Relaxed structures from a DFT study of an adlayer of SiF on Ir(111)

They can include metastable forms and reference structures, such as a clean host or a free molecule. Learned potentials proposed many of the starting structures, and made any amorphous part.

A slab (F16Ir96Si16), relaxed in rev-vdW-DF2 with the first 64 atoms held:
128
Lattice="10.9144 0 0 -5.4572 9.4522 0 0 0 27.5" pbc="T T F"
Ir 1.364 0.788 6
Ir 4.093 0.788 6
Ir 6.822 0.788 6
Ir 9.55 0.788 6
Ir 0 3.151 6
Ir 2.729 3.151 6
Ir 5.457 3.151 6
Ir 8.186 3.151 6
Ir -1.364 5.514 6
Ir 1.364 5.514 6
Ir 4.093 5.514 6
Ir 6.822 5.514 6
Ir -2.729 7.877 6
Ir 0 7.877 6
Ir 2.729 7.877 6
Ir 5.457 7.877 6
Ir 0 0 8.228
Ir 2.729 0 8.228
Ir 5.457 0 8.228
Ir 8.186 0 8.228
Ir -1.364 2.363 8.228
Ir 1.364 2.363 8.228
Ir 4.093 2.363 8.228
Ir 6.822 2.363 8.228
Ir -2.729 4.726 8.228
Ir 0 4.726 8.228
Ir 2.729 4.726 8.228
Ir 5.457 4.726 8.228
Ir -4.093 7.089 8.228
Ir -1.364 7.089 8.228
Ir 1.364 7.089 8.228
Ir 4.093 7.089 8.228
Ir 0 1.575 10.456
Ir 2.729 1.575 10.456
Ir 5.457 1.575 10.456
Ir 8.186 1.575 10.456
Ir -1.364 3.938 10.456
Ir 1.364 3.938 10.456
Ir 4.093 3.938 10.456
Ir 6.822 3.938 10.456
Ir -2.729 6.301 10.456
Ir 0 6.301 10.456
Ir 2.729 6.301 10.456
Ir 5.457 6.301 10.456
Ir -4.093 8.665 10.456
Ir -1.364 8.665 10.456
Ir 1.364 8.665 10.456
Ir 4.093 8.665 10.456
Ir 1.364 0.788 12.684
Ir 4.093 0.788 12.684
Ir 6.822 0.788 12.684
Ir 9.55 0.788 12.684
Ir 0 3.151 12.684
Ir 2.729 3.151 12.684
Ir 5.457 3.151 12.684
Ir 8.186 3.151 12.684
Ir -1.364 5.514 12.684
Ir 1.364 5.514 12.684
Ir 4.093 5.514 12.684
Ir 6.822 5.514 12.684
Ir -2.729 7.877 12.684
Ir 0 7.877 12.684
Ir 2.729 7.877 12.684
Ir 5.457 7.877 12.684
Ir 5.472 0.035 14.842
Ir 0.006 0.005 14.889
Ir 2.744 0.007 14.888
Ir 8.182 0.011 14.906
Ir 1.384 2.35 14.882
Ir 4.092 2.341 14.936
Ir 6.829 2.343 14.922
Ir 9.549 2.341 14.872
Ir 0.005 4.72 14.876
Ir 2.736 4.739 14.906
Ir 5.453 4.722 14.903
Ir 8.179 4.725 14.892
Ir -4.09 7.089 14.929
Ir -1.364 7.074 14.88
Ir 1.382 7.086 14.867
Ir 4.096 7.095 14.929
Ir 1.323 8.637 17.026
Ir -1.308 8.671 17.017
Ir 0.007 1.59 17.072
Ir -1.363 3.913 17.115
Ir 1.366 3.923 17.081
Ir 4.072 3.892 17.119
Ir 6.823 3.881 17.114
Ir 0.004 6.278 17.127
Ir -4.013 8.671 17.237
Ir 5.439 6.348 17.314
Ir 4.041 8.667 17.264
Ir -2.738 6.285 17.418
Ir 2.68 6.255 17.512
Ir 5.462 1.531 17.646
Ir 2.706 1.581 17.558
Ir 8.221 1.569 17.57
Si -1.227 5.403 18.914
Si 6.695 5.312 19.038
Si -2.467 7.987 19.005
Si 5.514 8.07 19.02
Si 5.426 3.34 19.113
Si 4.184 5.336 19.081
Si 2.571 8.108 19.07
Si 9.909 0.741 19.201
Si 9.051 3 19.221
Si 1.904 3.14 19.165
Si 1.07 6.285 19.249
Si 4.25 0.448 19.318
Si 1.28 0.732 19.285
Si 6.851 0.671 19.335
F 2.928 3.374 20.39
F 8.076 3.384 20.441
Si 0.356 8.236 20.393
Si 0.064 2.638 20.453
F 1.328 5.338 20.547
F -1.239 5.442 20.533
F 5.671 7.596 20.537
F 7.002 5.545 20.583
F 4.006 5.563 20.648
F -2.555 7.568 20.563
F 3.156 7.76 20.553
F 5.448 3.123 20.695
F 1.736 0.397 20.822
F 9.361 0.571 20.758
F 4.095 1.083 20.791
F 6.96 1.261 20.833
F 0.068 2.672 22.041
F 0.422 8.122 21.979
